Relaxed crystal structures

Sc2Hf2ZrPt5 (P4/mmm), relaxed in r2SCAN:
{"group": "P4/mmm", "cell": {"a": 3.296, "c": 16.74}, "sites": [["Zr", "1a", 0, 0, 0], ["Sc", "2g", 0, 0, 0.2006], ["Hf", "2g", 0, 0, 0.3993], ["Pt", "2h", 0.5, 0.5, 0.1019], ["Pt", "2h", 0.5, 0.5, 0.3049], ["Pt", "1d", 0.5, 0.5, 0.5]]}

Lu2NpSc2Pt5 (Cmcm), relaxed in r2SCAN:
{"group": "Cmcm", "cell": {"a": 3.609, "b": 51.186, "c": 4.425}, "sites": [["Np", "4c", 0, 0.0304, 0.25], ["Sc", "4c", 0, 0.2289, 0.25], ["Lu", "4c", 0, 0.4228, 0.25], ["Lu", "4c", 0, 0.6329, 0.25], ["Sc", "4c", 0, 0.8234, 0.25], ["Pt", "4c", 0, 0.087, 0.25], ["Pt", "4c", 0, 0.2807, 0.25], ["Pt", "4c", 0, 0.4798, 0.25], ["Pt", "4c", 0, 0.6865, 0.25], ["Pt", "4c", 0, 0.8769, 0.25]]}

Lu2NpSc2Pt5 (P21/m), relaxed in r2SCAN:
{"group": "P2_1/m", "cell": {"a": 17.034, "b": 4.398, "c": 5.442, "beta": 94.39}, "sites": [["Lu", "2e", 0.0741, 0.25, 0.6585], ["Sc", "2e", 0.2675, 0.25, 0.9216], ["Np", "2e", 0.4686, 0.25, 0.7548], ["Sc", "2e", 0.6782, 0.25, 0.5605], ["Lu", "2e", 0.8709, 0.25, 0.8247], ["Pt", "2e", 0.0171, 0.25, 0.1603], ["Pt", "2e", 0.222, 0.25, 0.3921], ["Pt", "2e", 0.4025, 0.25, 0.2633], ["Pt", "2e", 0.6318, 0.25, 0.0705], ["Pt", "2e", 0.8131, 0.25, 0.2952]]}
